Relaxed structures from a DFT study of O on N's site next to Si on N's site in Si3N4 (P63/m)

They can include metastable forms and reference structures, such as a clean host or a free molecule. Learned potentials proposed many of the starting structures, and made any amorphous part.

A periodic cell (N94OSi73), relaxed in HSE06:
168
Lattice="0 -13.1593 0 11.3963 -6.5797 0 -3.7988 6.5797 11.6104" pbc="T T T"
N 1.438 -6.387 0.644
Si 3.62 -3.823 0.642
N 8.619 -15.331 0.732
Si 5.419 -14.662 0.724
Si 10.026 -14.317 0.723
N 5.248 -12.953 0.738
N 1.355 -11.232 0.715
N 8.977 -11.194 0.73
Si -0.215 -10.504 0.721
Si 7.393 -10.486 0.742
N -0.006 -8.786 0.714
N 4.821 -8.763 0.725
N 7.596 -8.772 0.741
Si 1.597 -8.141 0.707
Si 9.184 -8.1 0.722
Si 6.213 -7.734 0.734
N 8.984 -6.382 0.714
N 5.14 -4.613 0.73
N 1.027 -2.165 0.72
N 3.818 -2.141 0.689
Si 2.416 -1.128 0.717
N 2.378 -8.837 2.082
Si 1.346 -5.458 2.104
N 0.01 -4.37 2.137
O 2.762 -4.162 2.065
N 10.363 -17.604 2.161
Si 7.809 -15.838 2.178
N 6.225 -15.145 2.176
N 2.388 -13.366 2.175
N 10.035 -13.365 2.182
Si 5.214 -12.037 2.197
Si 2.216 -11.639 2.168
Si 9.817 -11.639 2.178
N 3.831 -11.03 2.187
N 6.595 -10.992 2.191
Si 4.026 -9.325 2.158
N 10.018 -8.542 2.175
N 6.163 -6.78 2.185
Si 8.951 -5.443 2.166
Si 5.987 -5.055 2.184
N 7.58 -4.392 2.173
Si 0.207 -2.65 2.17
N 8.607 -15.33 3.628
Si 5.393 -14.703 3.632
Si 10.027 -14.331 3.629
N 5.252 -12.985 3.638
N 1.368 -11.21 3.626
N 8.987 -11.186 3.628
Si -0.243 -10.559 3.622
Si 7.397 -10.484 3.636
N -0.046 -8.852 3.622
N 4.801 -8.794 3.629
N 7.584 -8.768 3.632
Si 1.6 -8.391 3.612
Si 9.177 -8.101 3.627
Si 6.186 -7.741 3.632
Si 2.521 -6.444 3.63
N 8.98 -6.381 3.619
N 5.15 -4.567 3.626
N 1.016 -2.172 3.621
N 3.793 -2.189 3.605
Si 2.415 -1.147 3.627
Si 3.558 -3.892 3.681
Si 5.214 -12.034 5.081
Si 2.216 -11.643 5.085
N 3.828 -11.026 5.077
N 6.594 -10.991 5.08
Si 4.019 -9.32 5.099
N -1.38 -6.79 5.07
N 6.159 -6.78 5.078
Si 8.949 -5.441 5.072
Si -1.579 -5.063 5.083
Si 5.979 -5.052 5.086
N -0.005 -4.378 5.112
N 7.578 -4.391 5.072
Si 0.219 -2.667 5.086
Si 7.805 -2.677 5.08
N -1.372 -1.965 5.071
N 6.22 -1.984 5.09
N 2.393 -0.21 5.079
N -1.034 2.135 5.081
N 2.374 -8.815 5.156
Si 1.423 -5.372 5.182
N 2.718 -4.159 5.178
N 8.618 -15.332 6.525
N 5.253 -12.947 6.541
N 1.357 -11.23 6.536
N 8.971 -11.197 6.531
Si -0.212 -10.499 6.518
Si 7.391 -10.488 6.534
N -0.005 -8.783 6.53
N 4.818 -8.764 6.534
N 7.594 -8.772 6.525
Si 1.594 -8.121 6.539
Si 9.186 -8.105 6.522
Si -1.371 -7.736 6.528
Si 6.211 -7.734 6.529
N 8.983 -6.385 6.519
N 5.154 -4.597 6.542
N 1.011 -2.143 6.54
Si 5.416 -1.5 6.55
Si 2.42 -1.135 6.543
N 1.438 -6.382 6.614
Si 3.596 -3.826 6.593
N 3.826 -2.129 6.595
Si 5.183 -11.999 7.984
N 3.798 -10.968 7.983
N 6.58 -10.976 7.985
Si 4.008 -9.254 7.988
N 2.427 -8.559 8.002
N -1.406 -6.782 7.976
N 6.18 -6.782 7.981
Si 1.396 -5.422 8.033
Si -1.583 -5.057 7.981
Si 6 -5.057 7.985
N 0.01 -4.384 8
N 2.78 -4.372 8.022
N 7.594 -4.386 7.973
Si 0.216 -2.668 7.984
Si 7.819 -2.674 7.982
N -1.374 -1.977 7.969
N 6.242 -1.966 7.996
N 2.394 -0.197 7.999
Si -2.426 1.152 7.957
Si 2.206 1.519 7.986
N -1.027 2.176 7.967
Si 7.386 -10.482 9.433
N 0.008 -8.766 9.422
N 4.823 -8.757 9.438
N 7.598 -8.768 9.429
Si 1.6 -8.094 9.443
Si -1.372 -7.728 9.425
Si 6.219 -7.731 9.432
N -2.426 -4.608 9.429
N 5.175 -4.606 9.443
N 1.022 -2.168 9.436
Si -2.206 -1.521 9.415
Si 5.397 -1.514 9.439
Si 2.424 -1.15 9.443
N -2.382 0.204 9.397
N 5.208 0.208 9.431
N 1.365 1.97 9.436
Si -0.212 2.684 9.403
N -2.768 4.404 9.431
N 1.423 -6.372 9.476
Si 3.594 -3.895 9.464
N 3.808 -2.183 9.463
Si -2.414 1.153 10.833
Si 5.171 -12.007 10.88
N 3.79 -10.968 10.891
N 6.57 -10.986 10.879
Si 4.017 -9.255 10.887
N 2.435 -8.557 10.89
N -1.403 -6.778 10.871
N 6.193 -6.784 10.886
Si 1.387 -5.418 10.912
Si -1.592 -5.059 10.878
Si 6.014 -5.06 10.887
N 0.002 -4.388 10.9
N 2.784 -4.396 10.907
N 7.606 -4.386 10.872
Si 0.213 -2.674 10.88
Si 7.817 -2.67 10.879
N -1.372 -1.981 10.856
N 6.233 -1.967 10.889
N 2.382 -0.202 10.897
Si 2.199 1.517 10.885
N -1.025 2.204 10.862

A periodic cell (N94OSi73), relaxed in HSE06:
168
Lattice="0 -13.1593 0 11.3963 -6.5797 0 -3.7988 6.5797 11.6104" pbc="T T T"
N 1.278 -6.488 0.584
N 8.622 -15.293 0.742
Si 5.415 -14.662 0.72
Si 10.059 -14.333 0.69
N 5.254 -12.949 0.731
N 1.355 -11.246 0.714
N 8.905 -11.228 0.708
Si -0.222 -10.546 0.724
Si 7.346 -10.467 0.722
N -0.015 -8.835 0.712
N 4.824 -8.764 0.717
N 7.591 -8.764 0.734
Si 1.589 -8.207 0.674
Si 9.184 -8.1 0.724
Si 6.21 -7.722 0.73
N 8.981 -6.382 0.717
N 5.163 -4.601 0.728
Si 3.619 -3.836 0.704
N 1.03 -2.185 0.721
N 3.824 -2.138 0.666
Si 2.421 -1.142 0.717
N 2.376 -8.851 2.072
Si 0.773 -5.85 2.107
N -0.096 -4.374 2.118
N 10.365 -17.621 2.17
Si 7.811 -15.826 2.178
N 6.229 -15.132 2.177
N 2.388 -13.372 2.173
N 10.234 -13.309 2.175
Si 5.208 -12.032 2.189
Si 2.217 -11.647 2.168
Si 9.713 -11.575 2.171
N 3.826 -11.03 2.183
N 6.569 -10.965 2.184
Si 4.026 -9.324 2.151
N 10.018 -8.553 2.175
N 6.169 -6.771 2.182
Si 8.946 -5.444 2.17
Si 5.989 -5.043 2.187
N 7.589 -4.378 2.177
O 2.907 -4.091 2.151
Si 0.217 -2.676 2.169
Si 2.393 -6.371 3.446
N 8.62 -15.286 3.614
Si 5.41 -14.675 3.638
Si 10.068 -14.339 3.65
N 5.272 -12.961 3.637
N 1.37 -11.22 3.627
N 8.922 -11.216 3.641
Si -0.235 -10.572 3.627
Si 7.354 -10.464 3.641
N -0.031 -8.868 3.623
N 4.799 -8.782 3.622
N 7.58 -8.759 3.63
Si 1.614 -8.373 3.61
Si 9.176 -8.097 3.624
Si 6.183 -7.727 3.628
N 8.978 -6.379 3.623
N 5.167 -4.566 3.638
N 1.021 -2.183 3.617
Si 2.418 -1.144 3.631
Si 3.59 -3.844 3.658
N 3.818 -2.139 3.657
Si 5.203 -12.025 5.085
Si 2.212 -11.643 5.089
N 3.82 -11.018 5.077
N 6.57 -10.966 5.092
Si 4.022 -9.312 5.094
N 2.387 -8.789 5.144
N -1.367 -6.785 5.073
N 6.165 -6.771 5.077
Si 1.418 -5.372 5.139
Si 8.955 -5.436 5.075
Si -1.588 -5.06 5.086
Si 5.994 -5.04 5.085
N -0.017 -4.372 5.099
N 7.595 -4.374 5.069
N 2.747 -4.198 5.147
Si 0.217 -2.665 5.079
Si 7.82 -2.659 5.078
N -1.376 -1.965 5.066
N 6.239 -1.964 5.092
N 2.381 -0.205 5.084
N -1.027 2.138 5.089
N 8.628 -15.327 6.528
N 5.246 -12.946 6.541
N 1.359 -11.22 6.54
N 8.961 -11.203 6.532
Si -0.209 -10.493 6.53
Si 7.383 -10.481 6.539
N 0.002 -8.777 6.528
N 4.82 -8.76 6.531
N 7.595 -8.768 6.526
Si 1.601 -8.111 6.527
Si 9.187 -8.1 6.518
Si -1.362 -7.733 6.536
Si 6.212 -7.728 6.524
N 8.986 -6.38 6.52
N 5.166 -4.589 6.54
N 1.015 -2.15 6.532
Si 5.415 -1.501 6.547
Si 2.422 -1.137 6.541
N 1.447 -6.375 6.583
Si 3.598 -3.837 6.573
N 3.826 -2.137 6.592
Si 5.179 -12 7.985
N 3.796 -10.966 7.985
N 6.575 -10.975 7.988
Si 4.007 -9.253 7.983
N 2.428 -8.554 7.994
N -1.402 -6.783 7.982
N 6.181 -6.778 7.975
Si 1.396 -5.426 8.011
Si -1.585 -5.058 7.982
Si 6.003 -5.053 7.981
N 0.007 -4.387 7.991
N 2.779 -4.376 8.004
N 7.597 -4.385 7.974
Si 0.217 -2.671 7.976
Si 7.821 -2.673 7.982
N -1.372 -1.976 7.961
N 6.245 -1.963 7.995
N 2.392 -0.196 7.995
Si -2.42 1.155 7.96
Si 2.203 1.521 7.989
N -1.023 2.178 7.98
Si 7.385 -10.484 9.435
N 0.004 -8.777 9.427
N 4.826 -8.757 9.433
N 7.6 -8.768 9.43
Si 1.596 -8.101 9.437
Si -1.371 -7.736 9.429
Si 6.219 -7.732 9.419
N -2.43 -4.612 9.428
N 5.164 -4.608 9.435
Si 3.583 -3.892 9.447
N 1.026 -2.171 9.427
Si -2.204 -1.517 9.406
Si 5.396 -1.517 9.438
Si 2.424 -1.146 9.439
N -2.377 0.207 9.395
N 5.201 0.204 9.431
N 1.367 1.972 9.441
Si -0.218 2.67 9.436
N -2.769 4.397 9.434
N 1.417 -6.377 9.458
N 3.806 -2.183 9.457
N -1.364 -2.002 10.836
Si 5.165 -12.011 10.879
N 3.799 -10.956 10.896
N 6.57 -11.002 10.876
Si 4.021 -9.241 10.887
N 2.442 -8.547 10.885
N -1.411 -6.786 10.872
N 6.179 -6.788 10.874
Si 1.378 -5.427 10.896
Si -1.596 -5.069 10.876
Si 5.996 -5.065 10.876
N -0.004 -4.397 10.894
N 2.756 -4.381 10.885
N 7.588 -4.394 10.879
Si 0.222 -2.687 10.87
Si 7.815 -2.679 10.882
N 6.23 -1.972 10.89
N 2.386 -0.196 10.891
Si -2.428 1.14 10.851
Si 2.206 1.527 10.889
N -1.025 2.173 10.905

A periodic cell (N94OSi73, charge -1, net moment 1 μB), relaxed in HSE06:
168
Lattice="0 -13.1593 0 11.3963 -6.5797 0 -3.7988 6.5797 11.6104" pbc="T T T"
Si 3.561 -3.847 0.524
N 1.357 -6.418 0.557
N 8.606 -15.328 0.731
Si 5.391 -14.68 0.725
Si 10.02 -14.319 0.726
N 5.235 -12.963 0.747
N 1.354 -11.241 0.711
N 8.951 -11.197 0.737
Si -0.22 -10.514 0.714
N -0.021 -8.802 0.707
N 4.811 -8.755 0.721
Si 1.574 -8.137 0.685
Si 9.17 -8.094 0.723
Si 6.198 -7.719 0.74
N 8.971 -6.376 0.709
N 5.105 -4.612 0.726
N 3.795 -2.161 0.656
N 0.96 -2.081 0.707
Si 2.403 -1.135 0.711
Si 7.377 -10.478 0.764
N 7.579 -8.763 0.751
O 2.401 -4.151 1.57
Si 1.33 -5.362 1.945
N 2.37 -8.797 2.076
N -0.067 -4.356 2.128
N 10.359 -17.602 2.153
Si 7.796 -15.833 2.179
N 6.206 -15.149 2.177
N 2.412 -13.378 2.175
N 10.009 -13.368 2.181
Si 5.201 -12.042 2.204
Si 2.22 -11.653 2.162
Si 9.781 -11.642 2.188
N 3.825 -11.02 2.181
N 6.58 -10.99 2.207
Si 4.009 -9.308 2.155
N 9.997 -8.531 2.175
N 6.148 -6.763 2.19
Si 8.938 -5.432 2.159
Si 5.953 -5.03 2.207
N 7.566 -4.385 2.167
Si 0.187 -2.65 2.159
Si 2.493 -6.271 3.53
N 8.609 -15.329 3.626
Si 5.368 -14.731 3.642
Si 10.033 -14.331 3.624
N 5.239 -12.996 3.643
N 1.372 -11.225 3.612
N 8.96 -11.191 3.643
Si -0.221 -10.538 3.596
Si 7.381 -10.475 3.648
N -0.024 -8.832 3.609
N 4.798 -8.784 3.624
N 7.57 -8.759 3.638
Si 1.618 -8.279 3.602
Si 9.165 -8.094 3.622
Si 6.175 -7.723 3.638
N 8.972 -6.374 3.609
N 1 -2.169 3.613
N 3.781 -2.233 3.644
Si 2.424 -1.18 3.623
N 5.218 -4.53 3.693
Si 3.539 -3.982 3.829
N -1.012 2.14 5.046
Si 5.206 -12.033 5.078
Si 2.223 -11.656 5.065
N 3.826 -11.015 5.068
N 6.583 -10.984 5.09
Si 4.014 -9.303 5.091
N 2.386 -8.758 5.135
N -1.378 -6.786 5.066
N 6.169 -6.773 5.095
Si 8.972 -5.434 5.057
Si -1.577 -5.059 5.083
Si 6.017 -5.04 5.122
N -0.01 -4.367 5.125
N 7.615 -4.382 5.103
Si 0.214 -2.662 5.079
Si 7.814 -2.668 5.084
N -1.381 -1.964 5.061
N 6.228 -1.977 5.098
N 2.404 -0.221 5.073
Si 1.443 -5.338 5.209
N 2.724 -4.16 5.36
N 8.625 -15.318 6.529
N 5.256 -12.941 6.539
N 1.379 -11.221 6.514
N 8.97 -11.198 6.532
Si -0.19 -10.492 6.47
Si 7.391 -10.488 6.537
N 0.006 -8.778 6.51
N 4.821 -8.76 6.532
N 7.594 -8.773 6.532
Si 1.601 -8.104 6.529
Si 9.185 -8.107 6.511
Si -1.36 -7.729 6.523
Si 6.213 -7.73 6.537
N 8.994 -6.388 6.494
N 1.002 -2.124 6.537
Si 2.427 -1.139 6.541
N 1.429 -6.377 6.626
N 5.19 -4.582 6.586
N 3.841 -2.119 6.642
Si 5.426 -1.494 6.555
Si 3.631 -3.82 6.698
Si -2.411 1.153 7.923
N -1.011 2.17 7.896
Si 5.189 -11.997 7.98
N 3.811 -10.963 7.97
N 6.585 -10.979 7.987
Si 4.012 -9.249 7.984
N 2.434 -8.551 7.995
N -1.397 -6.776 7.972
N 6.183 -6.781 7.993
Si 1.404 -5.42 8.047
Si -1.576 -5.053 7.979
Si 6.023 -5.054 8.018
N 0.017 -4.38 8.005
N 7.615 -4.381 7.985
Si 0.216 -2.663 7.978
Si 7.827 -2.666 7.984
N -1.379 -1.988 7.957
N 6.25 -1.958 8.003
N 2.397 -0.194 7.995
Si 2.224 1.521 7.967
N 2.794 -4.383 8.098
N -2.396 0.192 9.345
Si -0.188 2.68 9.314
Si 7.387 -10.486 9.434
N 0.012 -8.766 9.383
N 4.819 -8.757 9.44
N 7.592 -8.773 9.431
Si 1.6 -8.094 9.436
Si -1.365 -7.726 9.42
Si 6.216 -7.731 9.441
N -2.425 -4.609 9.426
N 1.016 -2.159 9.432
Si -2.212 -1.526 9.4
Si 5.388 -1.513 9.438
Si 2.419 -1.144 9.443
N 5.198 0.209 9.426
N 1.393 1.986 9.406
N -2.771 4.422 9.431
N 1.42 -6.374 9.487
N 5.188 -4.596 9.469
Si 3.601 -3.895 9.517
N 3.801 -2.181 9.482
N -1.001 2.162 10.703
N -1.381 -1.992 10.841
Si -2.409 1.152 10.774
Si 5.158 -12.006 10.875
N 3.78 -10.964 10.889
N 6.567 -10.997 10.872
Si 4.007 -9.252 10.889
N 2.425 -8.559 10.889
N -1.389 -6.776 10.864
N 6.179 -6.782 10.891
Si 1.38 -5.424 10.924
Si -1.589 -5.061 10.875
Si 6.022 -5.054 10.91
N 0.001 -4.386 10.899
N 2.772 -4.395 10.939
N 7.613 -4.373 10.869
Si 0.207 -2.671 10.876
Si 7.803 -2.651 10.876
N 6.21 -1.969 10.886
N 2.372 -0.194 10.895
Si 2.184 1.526 10.885

A periodic cell (N94OSi73, charge -2), relaxed in HSE06:
168
Lattice="0 -13.1593 0 11.3963 -6.5797 0 -3.7988 6.5797 11.6104" pbc="T T T"
N 1.264 -6.471 0.561
N 8.599 -15.338 0.725
Si 5.35 -14.704 0.736
Si 10.009 -14.329 0.716
N 5.226 -12.97 0.729
N 1.35 -11.244 0.709
N 8.905 -11.224 0.713
Si -0.226 -10.534 0.719
Si 7.354 -10.475 0.723
N -0.044 -8.827 0.709
N 4.805 -8.756 0.716
N 7.574 -8.766 0.73
Si 1.548 -8.164 0.68
Si 9.168 -8.103 0.724
Si 6.197 -7.723 0.735
N 8.98 -6.383 0.714
N 3.751 -2.185 0.734
N 0.884 -1.996 0.702
Si 2.381 -1.139 0.724
N 5.146 -4.632 0.762
Si 3.529 -3.913 0.907
O 1.968 -4.127 1.344
Si 1.173 -5.411 1.945
Si 4.003 -9.31 2.149
N 2.355 -8.83 2.064
Si 0.181 -2.685 2.147
N 10.377 -17.621 2.17
Si 7.798 -15.839 2.178
N 6.218 -15.136 2.18
N 2.394 -13.36 2.182
N 9.97 -13.385 2.177
Si 5.2 -12.035 2.182
Si 9.685 -11.668 2.189
Si 2.213 -11.645 2.166
N 3.821 -11.02 2.176
N 6.565 -10.97 2.181
N 9.983 -8.543 2.179
N 6.179 -6.783 2.191
Si 8.959 -5.446 2.171
Si 6.001 -5.049 2.21
N -0.193 -4.378 2.187
N 7.605 -4.392 2.169
Si 2.493 -6.302 3.434
Si 3.674 -3.894 3.525
N 8.612 -15.342 3.63
Si 5.409 -14.673 3.649
Si 10.023 -14.336 3.626
N 5.284 -12.949 3.639
N 1.373 -11.21 3.622
Si -0.219 -10.538 3.617
Si 7.354 -10.473 3.644
N -0.033 -8.832 3.612
N 4.796 -8.785 3.618
N 7.571 -8.765 3.644
Si 1.604 -8.276 3.58
Si 9.168 -8.104 3.626
Si 6.181 -7.73 3.637
N 8.989 -6.38 3.629
N 1.017 -2.183 3.595
Si 2.433 -1.161 3.627
N 8.901 -11.231 3.661
N 5.299 -4.542 3.695
N 3.835 -2.123 3.696
Si 5.2 -12.013 5.082
Si 2.211 -11.645 5.078
N 3.814 -11.007 5.072
N 6.562 -10.955 5.101
Si 4.007 -9.296 5.084
N 2.382 -8.745 5.116
N -1.383 -6.791 5.068
N 6.182 -6.783 5.095
Si 8.993 -5.437 5.079
Si 1.491 -5.329 5.118
Si -1.573 -5.063 5.078
Si 6.044 -5.048 5.124
N 0.005 -4.38 5.107
N 7.64 -4.387 5.125
N 2.796 -4.161 5.14
Si 0.229 -2.675 5.063
Si 7.827 -2.675 5.093
N -1.373 -1.976 5.065
N 6.259 -1.954 5.102
N 2.373 -0.206 5.081
N -0.997 2.144 5.077
N 8.636 -15.324 6.539
N 5.249 -12.939 6.537
N 1.38 -11.206 6.533
N 8.973 -11.201 6.531
Si -0.191 -10.483 6.52
Si 7.395 -10.483 6.539
N 0.012 -8.767 6.521
N 4.817 -8.756 6.528
N 7.602 -8.77 6.538
Si 1.606 -8.09 6.512
Si 9.196 -8.105 6.518
Si -1.358 -7.728 6.529
Si 6.216 -7.734 6.537
N 9.014 -6.385 6.519
N 1.013 -2.145 6.529
Si 5.422 -1.496 6.545
Si 2.427 -1.14 6.535
N 1.461 -6.358 6.565
N 5.195 -4.583 6.563
Si 3.623 -3.831 6.558
N 3.838 -2.125 6.613
Si 5.188 -11.997 7.981
N 3.814 -10.961 7.969
N 6.587 -10.98 7.988
Si 4.005 -9.247 7.981
N 2.43 -8.544 7.984
N -1.393 -6.78 7.98
N 6.179 -6.782 7.988
Si 1.41 -5.419 7.998
Si -1.577 -5.059 7.981
Si 6.016 -5.051 8.003
N 0.014 -4.385 7.994
N 2.794 -4.374 8
N 7.611 -4.382 7.987
Si 0.215 -2.669 7.972
Si 7.826 -2.669 7.989
N -1.377 -1.984 7.966
N 6.246 -1.958 7.996
N 2.39 -0.195 7.991
Si -2.4 1.16 7.959
Si 2.225 1.525 7.98
N -1.002 2.18 7.956
Si 7.388 -10.485 9.438
N 0.007 -8.775 9.412
N 4.809 -8.757 9.439
N 7.59 -8.77 9.432
Si 1.59 -8.101 9.432
Si -1.363 -7.737 9.431
Si 6.208 -7.731 9.439
N 1.424 -6.373 9.448
N -2.428 -4.614 9.427
N 5.173 -4.603 9.45
Si 3.586 -3.899 9.45
N 1.01 -2.164 9.428
Si -2.214 -1.506 9.409
Si 5.375 -1.519 9.429
Si 2.411 -1.145 9.438
N -2.392 0.209 9.381
N 5.193 0.205 9.425
N 1.415 1.993 9.418
Si -0.183 2.657 9.423
N -2.78 4.425 9.437
N 3.788 -2.185 9.453
N -1.388 -2 10.842
Si -2.364 1.182 10.838
N -0.913 2.1 10.825
Si 5.152 -12.011 10.878
N 3.779 -10.97 10.891
N 6.566 -11.009 10.872
Si 3.99 -9.257 10.888
N 2.405 -8.563 10.892
N -1.379 -6.781 10.869
N 6.158 -6.786 10.885
Si 1.372 -5.435 10.896
Si -1.592 -5.07 10.876
Si 6.017 -5.055 10.898
N -0.005 -4.391 10.892
N 2.752 -4.389 10.886
N 7.606 -4.368 10.874
Si 0.2 -2.676 10.872
Si 7.786 -2.645 10.881
N 6.182 -1.986 10.875
N 2.37 -0.201 10.891
Si 2.173 1.525 10.903

A periodic cell (N94OSi73), relaxed in DD-r2SCAN (24.8% exact exchange):
168
Lattice="0 -13.1054 0 11.3496 -6.5527 0 -3.7832 6.5527 11.5686" pbc="T T T"
N 1.433 -6.355 0.641
Si 3.604 -3.805 0.638
N 8.579 -15.269 0.727
Si 5.393 -14.598 0.72
Si 9.98 -14.259 0.719
N 5.224 -12.896 0.734
N 1.349 -11.185 0.711
N 8.941 -11.147 0.726
Si -0.214 -10.46 0.716
Si 7.364 -10.442 0.738
N -0.008 -8.748 0.71
N 4.796 -8.728 0.721
N 7.562 -8.734 0.737
Si 1.587 -8.103 0.703
Si 9.143 -8.063 0.718
Si 6.183 -7.703 0.731
N 8.945 -6.352 0.71
N 5.117 -4.594 0.726
N 1.018 -2.157 0.715
N 3.8 -2.131 0.685
Si 2.402 -1.124 0.712
Si 4.004 -9.286 2.149
N 2.363 -8.797 2.074
Si 1.349 -5.422 2.09
N 0.01 -4.351 2.128
O 2.747 -4.137 2.054
N 10.319 -17.529 2.152
Si 7.772 -15.771 2.168
N 6.195 -15.08 2.166
N 2.375 -13.313 2.165
N 9.988 -13.312 2.173
Si 5.192 -11.984 2.187
Si 2.204 -11.594 2.158
Si 9.777 -11.593 2.168
N 3.812 -10.984 2.177
N 6.568 -10.945 2.181
N 9.973 -8.504 2.166
N 6.135 -6.754 2.177
Si 8.913 -5.417 2.156
Si 5.96 -5.036 2.175
N 7.546 -4.373 2.164
Si 0.201 -2.636 2.161
N 8.568 -15.268 3.613
Si 5.369 -14.638 3.617
Si 9.982 -14.274 3.614
N 5.228 -12.927 3.623
N 1.361 -11.166 3.612
N 8.951 -11.14 3.613
Si -0.242 -10.515 3.607
Si 7.368 -10.441 3.621
N -0.048 -8.815 3.607
N 4.777 -8.761 3.614
N 7.551 -8.731 3.617
Si 1.591 -8.354 3.598
Si 9.136 -8.063 3.612
Si 6.156 -7.711 3.618
Si 2.501 -6.414 3.615
N 8.941 -6.351 3.604
N 5.128 -4.546 3.611
N 1.007 -2.163 3.606
N 3.775 -2.176 3.589
Si 2.401 -1.143 3.612
Si 3.544 -3.872 3.667
Si 5.191 -11.981 5.061
Si 2.205 -11.599 5.065
N 3.809 -10.98 5.058
N 6.567 -10.943 5.06
Si 3.997 -9.281 5.079
N 2.36 -8.777 5.136
N -1.377 -6.764 5.05
N 6.131 -6.753 5.057
Si 8.911 -5.415 5.052
Si -1.573 -5.044 5.064
Si 5.953 -5.033 5.065
N -0.007 -4.358 5.092
N 7.544 -4.372 5.052
Si 0.212 -2.653 5.066
Si 7.768 -2.665 5.06
N -1.371 -1.953 5.051
N 6.19 -1.972 5.07
N 2.381 -0.211 5.06
N -1.031 2.13 5.061
Si 1.419 -5.342 5.164
N 2.707 -4.135 5.158
N 8.578 -15.27 6.5
N 5.229 -12.89 6.516
N 1.351 -11.184 6.511
N 8.935 -11.15 6.506
Si -0.211 -10.455 6.492
Si 7.361 -10.444 6.508
N -0.008 -8.746 6.505
N 4.794 -8.728 6.508
N 7.56 -8.735 6.5
Si 1.584 -8.084 6.514
Si 9.144 -8.067 6.497
Si -1.37 -7.705 6.503
Si 6.181 -7.703 6.504
N 8.944 -6.354 6.494
N 5.132 -4.578 6.516
N 1.003 -2.134 6.515
Si 5.391 -1.49 6.524
Si 2.406 -1.131 6.518
N 1.43 -6.351 6.589
Si 3.582 -3.808 6.568
N 3.809 -2.119 6.57
N -1.402 -6.755 7.945
N 7.56 -4.367 7.943
N -1.374 -1.965 7.939
Si -2.417 1.151 7.927
N -1.023 2.17 7.936
Si 5.161 -11.946 7.954
N 3.78 -10.922 7.953
N 6.552 -10.929 7.954
Si 3.986 -9.214 7.957
N 2.412 -8.521 7.972
N 6.152 -6.755 7.95
Si 1.39 -5.396 8.002
Si -1.578 -5.037 7.951
Si 5.974 -5.037 7.955
N 0.007 -4.365 7.97
N 2.769 -4.351 7.992
Si 0.21 -2.654 7.953
Si 7.782 -2.661 7.951
N 6.212 -1.955 7.966
N 2.382 -0.197 7.969
Si 2.195 1.511 7.955
Si 7.356 -10.438 9.397
N 0.005 -8.728 9.387
N 4.798 -8.721 9.402
N 7.564 -8.73 9.393
Si 1.59 -8.056 9.407
Si -1.37 -7.697 9.389
Si 6.189 -7.7 9.396
N 1.415 -6.341 9.44
N -2.417 -4.588 9.393
N 5.153 -4.586 9.407
Si 3.579 -3.877 9.429
N 1.014 -2.159 9.4
N 3.79 -2.172 9.428
Si -2.2 -1.511 9.38
Si 5.371 -1.504 9.403
Si 2.409 -1.146 9.408
N -2.375 0.207 9.362
N 5.184 0.211 9.396
N 1.359 1.962 9.4
Si -0.211 2.675 9.368
N -2.761 4.387 9.395
Si 5.148 -11.954 10.839
N 6.543 -10.938 10.838
Si 3.995 -9.215 10.846
N 2.421 -8.518 10.849
N -1.399 -6.751 10.83
N 6.165 -6.757 10.845
Si -1.587 -5.039 10.837
Si 5.988 -5.04 10.846
N 7.572 -4.366 10.831
Si 0.206 -2.661 10.84
Si 7.779 -2.657 10.838
N -1.371 -1.97 10.815
N 6.203 -1.956 10.848
Si -2.404 1.153 10.793
Si 2.188 1.51 10.844
N -1.021 2.199 10.821
N 3.771 -10.921 10.85
Si 1.381 -5.392 10.87
N -0.001 -4.368 10.858
N 2.773 -4.375 10.867
N 2.369 -0.202 10.857
